Relaxed structures from a DFT study of randomly placed C atoms on Si sites in WSi2 (I4/mmm); 3.2 per 100 lattice sites, or 5% of the Si sites

They can include metastable forms, forms that only their symmetry keeps from distorting, and reference structures, such as a clean host or a free molecule. Many lattices were held, and may come from another functional. Learned potentials proposed many of the starting structures, and made any amorphous part.

A periodic cell (6 C, 120 Si and 63 W atoms), relaxed in PBEsol with the lattice free:
189
Lattice="-11.1233 4.7659 3.9311 6.3567 9.5343 7.8606 1.5903 7.9432 -11.7894" pbc="T T T"
W 1.58 7.949 -11.774
Si 1.596 7.956 -9.151
Si -1.575 11.129 -9.152
Si -4.777 11.123 -9.149
W -3.175 9.549 -7.927
W 0.011 9.549 -7.852
W 0 6.361 -7.834
W -6.341 12.72 -7.841
W -3.174 12.737 -7.834
Si 1.589 7.955 -6.559
Si 1.609 11.158 -6.552
Si -1.642 8.003 -6.535
Si -7.938 11.123 -6.541
Si -4.708 11.068 -6.529
Si -1.638 11.08 -6.535
Si -3.176 6.349 -5.24
Si -0.022 6.359 -5.234
Si -6.351 9.525 -5.23
Si -0.005 9.539 -5.237
Si 3.18 9.55 -5.242
Si -6.333 12.71 -5.224
Si -3.18 12.725 -5.225
Si -0.015 12.716 -5.229
Si 3.258 12.811 -5.241
Si 3.248 15.805 -5.233
Si 6.279 15.804 -5.218
C -3.185 9.522 -4.643
W -1.59 4.747 -3.928
W 1.577 7.94 -3.947
W -4.724 7.975 -3.944
W -1.64 7.968 -3.934
W -7.933 11.121 -3.922
W -4.723 11.078 -3.938
W -1.635 11.077 -3.94
W 1.583 11.14 -3.944
W 4.764 11.119 -3.923
W -7.926 14.332 -3.938
W -4.767 14.316 -3.921
W -1.607 14.319 -3.931
W 1.567 14.311 -3.915
W 4.768 17.504 -3.886
W 4.763 14.313 -3.806
W -4.796 17.551 -3.833
Si -0.018 3.154 -2.626
Si -3.25 6.273 -2.614
Si -0.015 6.35 -2.637
Si -9.539 9.512 -2.619
Si -6.359 9.509 -2.635
Si 0.003 9.53 -2.641
Si 3.175 9.533 -2.645
Si -6.347 12.714 -2.631
Si -3.177 12.722 -2.633
Si -0.012 12.717 -2.632
Si 3.171 12.71 -2.62
Si -6.352 15.92 -2.611
Si -3.189 15.92 -2.61
Si -0.006 15.904 -2.621
Si 3.165 15.905 -2.612
Si 6.365 15.895 -2.596
Si -3.19 19.078 -2.585
Si 3.176 19.072 -2.609
Si -3.182 9.517 -2.548
Si -1.588 4.765 -1.305
Si 1.584 4.76 -1.323
Si -7.942 7.895 -1.308
Si -4.778 7.912 -1.316
Si -1.597 7.917 -1.306
Si 1.585 7.935 -1.327
Si -7.952 11.112 -1.317
Si -4.771 11.12 -1.317
Si -1.581 11.116 -1.31
Si 1.585 11.122 -1.316
Si 4.774 11.115 -1.31
Si -4.767 14.322 -1.305
Si -1.582 14.31 -1.301
Si 1.591 14.301 -1.295
Si 4.765 14.299 -1.282
Si -1.596 17.494 -1.288
Si 1.588 17.484 -1.298
Si 4.774 17.482 -1.282
Si -4.855 17.577 -1.3
Si -1.596 20.656 -1.283
C -4.778 4.755 -0.646
W 3.191 9.509 -0.108
W -3.215 3.229 -0.007
W 0.004 3.185 0.005
W -6.328 6.295 -0.012
W -3.216 6.314 -0.008
W 0.015 6.359 0
W -9.539 9.516 -0.007
W -6.356 9.507 -0.035
W -3.181 9.515 0.022
W -0.003 9.519 -0.016
W -6.353 12.698 -0.018
W -3.173 12.702 -0.033
W 0.004 12.694 0
W 3.18 12.692 0
W -3.181 15.896 0.008
W 0.006 15.902 0.004
W 3.177 15.898 0.009
W -3.168 19.071 0.039
W 0.008 19.072 0.014
Si -1.588 1.605 1.319
Si -7.957 4.76 1.315
Si -1.58 4.778 1.315
Si 1.591 4.78 1.302
Si -7.954 7.921 1.294
Si -4.765 7.928 1.297
Si -1.58 7.938 1.305
Si 1.691 7.995 1.318
Si 1.667 11.036 1.305
Si 4.715 11.013 1.318
Si -7.956 11.121 1.268
Si -4.766 11.116 1.283
Si -1.567 11.105 1.295
Si -4.77 14.306 1.288
Si -1.575 14.305 1.294
Si 1.598 14.289 1.299
Si 4.763 14.284 1.304
Si -4.762 17.474 1.322
Si -1.581 17.48 1.314
Si 1.647 17.53 1.323
Si -4.767 4.765 1.407
Si 3.379 6.198 2.428
Si -6.348 9.535 2.509
Si -3.172 12.695 2.519
Si 0.019 3.204 2.634
Si -9.536 6.351 2.64
Si -6.365 6.359 2.632
Si -3.172 6.376 2.637
Si 0.031 6.382 2.625
Si -3.175 9.542 2.63
Si 0.014 9.526 2.608
Si -6.346 12.706 2.594
Si 0.022 12.681 2.611
Si 3.185 12.677 2.613
Si 6.333 12.664 2.628
Si -3.17 15.878 2.627
Si 0.014 15.889 2.621
Si -3.182 19.054 2.656
C 3.179 9.502 3.364
W 1.583 14.279 3.848
W -1.588 4.785 3.939
W 1.637 4.847 3.937
W 1.654 7.942 3.929
W -7.9 7.993 3.936
W -4.806 8.004 3.935
W -1.582 7.964 3.932
W 4.681 7.954 3.942
W -7.895 11.079 3.879
W -4.78 11.124 3.939
W 1.629 11.053 3.914
W 4.723 11.053 3.929
W -1.624 11.171 3.944
W -4.706 14.222 3.926
W -1.625 14.242 3.929
W -1.57 17.442 3.944
W -4.769 17.434 3.953
C 3.157 6.407 4.399
C -6.338 9.568 4.537
C -3.182 12.702 4.57
Si -9.516 6.373 5.24
Si -6.351 6.374 5.25
Si -3.197 6.386 5.248
Si 0.009 9.535 5.245
Si -6.416 12.798 5.248
Si 0.046 15.789 5.248
Si -3.181 15.853 5.244
Si 0.007 6.375 5.256
Si -3.182 9.557 5.253
Si 0.059 12.754 5.251
Si 3.111 12.766 5.254
Si 3.168 9.538 5.376
Si -7.88 8.013 6.543
Si -4.848 8.059 6.547
Si -4.765 11.167 6.534
Si -1.644 11.202 6.545
Si -4.728 14.212 6.536
Si -1.657 14.217 6.533
Si -1.596 7.968 6.564
Si 1.573 11.132 6.565
Si 4.754 11.138 6.574
W -0.005 9.554 7.849
W -3.186 9.552 7.872
W -3.2 12.706 7.949
W 0.042 12.759 7.859
W -3.189 15.871 7.873
Si -1.584 11.126 9.172
Si -4.794 14.278 9.194

A periodic cell (6 C, 120 Si and 63 W atoms), relaxed in PBEsol with the lattice free:
189
Lattice="-11.1235 4.7677 3.9249 6.3602 9.5363 7.8595 -1.5931 7.9472 -11.7872" pbc="T T T"
W -1.591 7.957 -11.76
Si -4.804 11.12 -9.16
Si -1.586 7.963 -9.15
Si -1.589 11.142 -9.149
W -6.407 9.521 -7.86
W -3.193 9.543 -7.85
W 0.007 9.557 -7.841
W -6.349 12.738 -7.838
W -0.007 12.732 -7.832
W -9.529 12.722 -7.744
Si -4.775 7.96 -6.551
Si -1.592 7.962 -6.552
Si -11.124 11.131 -6.535
Si -7.935 11.141 -6.53
Si -4.777 11.144 -6.547
Si -1.595 11.15 -6.548
Si -0.001 6.356 -5.285
Si -3.179 6.354 -5.226
Si -9.539 9.549 -5.213
Si -3.176 9.537 -5.227
Si -0.001 9.548 -5.224
Si -6.349 9.553 -5.223
Si -9.525 12.738 -5.213
Si -3.186 12.742 -5.238
Si -0.02 12.748 -5.222
Si -6.333 12.764 -5.217
Si 3.19 15.905 -5.213
C -3.207 15.912 -4.52
W -1.544 4.799 -3.909
W -7.948 7.932 -3.898
W -4.769 7.94 -3.93
W -1.55 7.904 -3.912
W -11.131 11.123 -3.928
W -7.94 11.127 -3.911
W -4.765 11.142 -3.921
W -1.593 11.131 -3.925
W 1.588 11.126 -3.914
W -7.926 14.32 -3.903
W 1.57 14.326 -3.904
W -4.721 14.389 -3.93
W -1.638 14.359 -3.932
W -4.72 17.453 -3.917
W -7.917 17.509 -3.841
C -0.004 6.35 -3.157
Si 0.02 3.153 -2.613
Si -6.381 6.322 -2.62
Si -3.176 6.344 -2.623
Si -9.533 9.534 -2.616
Si -6.355 9.532 -2.626
Si -3.168 9.519 -2.63
Si 0 9.53 -2.62
Si -9.529 12.73 -2.62
Si -6.345 12.735 -2.616
Si -3.179 12.735 -2.633
Si -0.011 12.737 -2.622
Si 3.178 12.727 -2.617
Si -9.529 15.916 -2.616
Si -6.345 15.912 -2.605
Si 3.169 15.912 -2.614
Si -0.067 15.977 -2.613
Si -3.111 19.026 -2.587
Si -0.107 19.021 -2.608
Si -6.321 19.091 -2.593
Si -3.06 16.029 -2.479
Si -4.773 4.749 -1.309
Si -1.54 4.799 -1.311
Si -11.113 7.919 -1.296
Si -7.96 7.933 -1.298
Si -4.774 7.922 -1.313
Si -1.537 7.883 -1.319
Si 1.546 7.88 -1.313
Si -7.946 11.125 -1.3
Si -4.767 11.121 -1.313
Si -1.589 11.114 -1.31
Si 1.589 11.12 -1.301
Si -7.95 14.311 -1.291
Si -4.748 14.336 -1.303
Si -1.582 14.31 -1.305
Si 1.572 14.328 -1.295
Si -7.946 17.505 -1.291
Si -4.768 17.508 -1.282
Si 1.574 17.502 -1.303
C -1.594 17.5 -0.613
W -3.192 3.17 -0.002
W 0.019 3.17 0.001
W -9.497 6.314 0.01
W -6.427 6.286 0.004
W -3.196 6.343 -0.01
W -6.368 9.514 -0.029
W -3.184 9.522 -0.019
W 0.01 9.533 -0.009
W 3.188 9.508 -0.007
W -9.574 9.566 0.018
W -9.579 12.665 0.018
W -6.358 12.712 0.002
W -3.181 12.721 -0.027
W -0.001 12.724 0.004
W 3.18 12.708 0.009
W -6.346 15.895 0.018
W -3.146 15.926 0.039
W 3.166 15.897 0.016
W -0.051 15.952 -0.005
W -3.12 19.023 0.022
W -6.337 19.088 0.024
W 0.013 6.346 0.058
C -7.936 4.751 0.595
Si -1.597 1.597 1.311
Si -4.781 4.752 1.309
Si -1.594 4.756 1.304
Si 1.603 4.766 1.322
Si -7.967 7.937 1.313
Si -4.791 7.906 1.289
Si -1.593 7.936 1.293
Si 1.609 7.923 1.307
Si -7.953 11.122 1.308
Si -4.772 11.106 1.287
Si -1.584 11.103 1.285
Si 1.599 11.109 1.302
Si -7.96 14.287 1.304
Si -4.773 14.308 1.308
Si -1.585 14.302 1.299
Si 1.585 14.305 1.305
Si 4.766 14.295 1.315
Si -4.77 17.492 1.323
Si -1.584 17.489 1.421
Si -6.359 9.527 2.538
Si -3.191 12.694 2.511
Si -6.427 3.257 2.62
Si -9.458 6.291 2.622
Si -6.433 6.287 2.615
Si -3.198 6.351 2.619
Si 0.008 6.352 2.62
Si -3.194 9.526 2.602
Si 0.006 9.528 2.615
Si 3.197 9.51 2.63
Si -9.58 9.571 2.615
Si -6.357 12.693 2.625
Si 0.001 12.697 2.617
Si 3.186 12.701 2.633
Si -6.356 15.879 2.633
Si -3.185 15.886 2.638
Si 0.003 15.879 2.63
Si -6.362 19.078 2.637
W -1.609 7.959 3.827
W -1.601 4.771 3.931
W 1.606 7.941 3.916
W -7.905 8.003 3.946
W -4.83 7.993 3.924
W -7.882 11.075 3.944
W -4.76 11.098 3.942
W 1.578 11.113 3.923
W 4.786 11.115 3.926
W -1.661 11.173 3.917
W -4.715 14.228 3.943
W -1.621 14.263 3.899
W 1.59 14.292 3.927
W -4.766 17.466 3.939
C -3.193 12.672 4.533
C -6.338 9.536 4.618
Si -9.515 6.389 5.249
Si -0.073 6.44 5.243
Si 3.177 6.373 5.247
Si -0.089 9.477 5.23
Si 3.173 9.53 5.237
Si 0 12.684 5.228
Si 3.198 12.71 5.234
Si -6.338 15.86 5.235
Si -3.185 15.878 5.243
Si -6.342 6.384 5.254
Si -3.13 6.456 5.25
Si -3.118 9.461 5.254
Si -6.338 12.686 5.252
Si -1.708 14.166 6.417
Si -4.816 8.037 6.541
Si 1.58 7.96 6.545
Si -7.87 11.068 6.55
Si -4.709 11.125 6.541
Si 1.564 11.119 6.544
Si -1.667 11.172 6.525
Si -7.874 8.027 6.556
Si 4.777 11.126 6.563
Si -4.699 14.212 6.553
W -0.061 9.519 7.752
W 3.164 9.545 7.861
W -6.33 12.714 7.872
W -0.039 12.745 7.861
W -3.112 12.738 7.974
Si -4.751 14.297 9.186
Si -3.077 12.776 10.497

A periodic cell (6 C, 120 Si and 63 W atoms), relaxed in PBEsol with the lattice free:
189
Lattice="-4.772 -4.7665 11.7607 -9.5327 9.5359 0.0058 -6.3567 -9.5421 -7.8416" pbc="T T T"
W -15.871 -0.008 -7.826
Si -7.952 -7.955 -6.543
Si -11.183 -4.717 -6.52
Si -14.242 -1.642 -6.52
Si -6.36 -6.362 -5.3
Si -9.553 -6.343 -5.221
Si -9.531 -3.183 -5.222
Si -15.873 -0.022 -5.218
Si -12.715 -0.007 -5.215
C -12.717 -3.193 -4.623
W -7.941 -11.121 -3.931
W -11.118 -7.939 -3.913
W -7.899 -7.899 -3.912
W -7.912 -4.804 -3.913
W -4.813 -4.813 -3.911
W -14.266 -4.747 -3.927
W -11.163 -4.729 -3.926
W -14.253 -1.635 -3.932
W -11.153 -1.629 -3.925
W -7.906 -1.553 -3.911
W -14.336 1.623 -3.906
W -11.116 1.584 -3.893
C -6.358 -6.363 -3.193
Si -9.517 -9.52 -2.618
Si -12.74 -6.383 -2.613
Si -9.537 -6.353 -2.611
Si -15.894 -3.195 -2.617
Si -9.504 -3.181 -2.619
Si -6.358 -3.181 -2.612
Si -3.211 -3.183 -2.622
Si -15.883 -0.007 -2.613
Si -12.725 0.013 -2.608
Si -9.531 -0.008 -2.614
Si -12.714 3.176 -2.602
Si -9.502 3.169 -2.61
Si -12.718 -3.19 -2.537
Si -11.128 -7.951 -1.292
Si -7.889 -7.896 -1.315
Si -14.33 -4.806 -1.303
Si -11.122 -4.779 -1.302
Si -7.888 -4.821 -1.314
Si -4.824 -4.82 -1.313
Si -17.482 -1.587 -1.303
Si -14.307 -1.587 -1.301
Si -11.116 -1.589 -1.302
Si -1.597 -1.591 -1.304
Si -7.884 -1.544 -1.316
Si -4.826 -1.541 -1.316
Si -7.885 1.533 -1.315
Si -4.828 1.535 -1.311
Si -14.357 1.639 -1.307
Si -11.118 1.588 -1.284
Si -11.125 4.764 -1.298
Si -7.943 4.763 -1.294
W -15.893 -3.194 -0.08
W -9.519 -9.541 -0.002
W -12.748 -6.361 0
W -9.54 -6.362 0.003
W -12.718 -3.189 0.015
W -9.517 -3.182 -0.017
W -6.356 -3.181 0.007
W -3.199 -3.181 -0.015
W -15.89 -0.006 0.003
W -12.728 -0.008 0.002
W -9.529 -0.006 -0.017
W -3.175 0.001 0.002
W -12.709 3.174 0.008
W -9.512 3.175 0.005
W -6.354 3.184 0.002
W -3.193 3.181 0.005
W -9.534 6.362 -0.005
W -6.357 -6.359 0.076
W -6.355 -0.004 0.08
Si -11.125 -11.129 1.289
Si -11.133 -7.951 1.301
Si -7.944 -7.959 1.304
Si -14.319 -7.946 1.297
Si -11.135 -4.772 1.289
Si -7.948 -4.766 1.305
Si -4.762 -4.769 1.31
Si -17.418 -4.715 1.317
Si -14.375 -4.719 1.319
Si -17.417 -1.655 1.318
Si -14.37 -1.657 1.321
Si -11.133 -1.598 1.289
Si -7.942 -1.601 1.304
Si -4.763 -1.593 1.306
Si -1.589 -1.595 1.293
Si -14.297 1.576 1.31
Si -11.124 1.585 1.317
Si -7.942 1.597 1.303
Si -4.769 1.601 1.307
Si -11.117 4.763 1.293
Si -7.886 4.824 1.323
Si -9.52 -9.555 2.612
Si -12.731 -9.542 2.612
Si -9.537 -6.363 2.615
Si -6.351 -6.361 2.62
Si -15.894 -6.35 2.62
Si -12.744 -6.347 2.613
Si -19.062 -3.184 2.615
Si -12.721 -3.177 2.617
Si -9.54 -3.178 2.61
Si -6.352 -3.181 2.632
Si -3.177 -3.185 2.616
Si -15.885 -0.006 2.623
Si -12.728 -0.028 2.622
Si -9.526 -0.008 2.556
Si -6.358 -0.001 2.62
Si -3.174 0.01 2.62
Si -12.701 3.162 2.631
Si -9.515 3.192 2.621
Si -6.365 3.176 2.623
Si -9.529 6.353 2.615
C -15.887 -3.177 3.26
W -11.121 -11.129 3.895
W -7.947 -7.96 3.928
W -14.311 -7.941 3.917
W -11.13 -7.95 3.917
W -11.139 -4.766 3.896
W -7.954 -4.761 3.926
W -4.756 -4.78 3.935
W -17.435 -4.724 3.91
W -14.352 -4.732 3.925
W -17.434 -1.633 3.922
W -14.331 -1.626 3.922
W -11.095 -1.562 3.933
W -4.769 -1.586 3.927
W -8.004 -1.541 3.942
W -11.058 1.518 3.887
W -14.289 1.576 3.932
W -7.981 1.555 3.937
W -11.117 4.758 3.911
C -9.526 -0.01 4.708
Si -12.735 -9.536 5.211
Si -9.531 -9.542 5.215
Si -15.954 -6.419 5.249
Si -12.736 -6.356 5.217
Si -9.536 -6.364 5.215
Si -6.349 -6.36 5.225
Si -19.065 -3.192 5.227
Si -12.703 -3.154 5.222
Si -9.539 -3.172 5.225
Si -6.373 -3.162 5.223
Si -3.176 -3.184 5.22
Si -15.879 0.002 5.236
Si -12.655 0.048 5.247
Si -6.363 0.003 5.231
Si -12.626 3.091 5.244
Si -9.584 3.125 5.24
Si -15.883 -3.18 5.322
Si -11.132 -7.949 6.529
Si -7.961 -7.949 6.539
Si -14.31 -4.785 6.546
Si -11.134 -4.767 6.459
Si -7.95 -4.761 6.536
Si -4.756 -4.782 6.539
Si -17.48 -1.584 6.548
Si -14.266 -1.572 6.549
Si -4.772 -1.583 6.539
Si -11.073 -1.531 6.513
Si -8.031 -1.52 6.527
Si -8.008 1.539 6.517
Si -14.294 1.595 6.546
Si -11.129 4.758 6.531
C -11.147 1.613 7.088
W -6.365 -6.358 7.843
W -9.584 -6.324 7.844
W -12.671 -3.209 7.844
W -6.385 -3.168 7.829
W -3.186 -3.184 7.835
W -15.892 -0.004 7.849
W -12.674 0.042 7.828
W -6.37 -0.001 7.846
W -12.669 3.148 7.837
W -9.59 3.128 7.816
W -9.589 -3.226 7.857
W -9.595 0.046 7.866
C -11.126 -4.76 8.563
Si -7.959 -4.767 9.145
Si -4.769 -4.761 9.138
Si -11.128 -1.59 9.144
Si -7.982 -1.595 9.135
Si -14.299 1.595 9.15
Si -11.132 1.603 9.216
Si -9.541 -0.007 10.447
Si -6.375 -3.176 10.456
Si -12.704 3.207 10.466
W -11.13 1.605 11.719
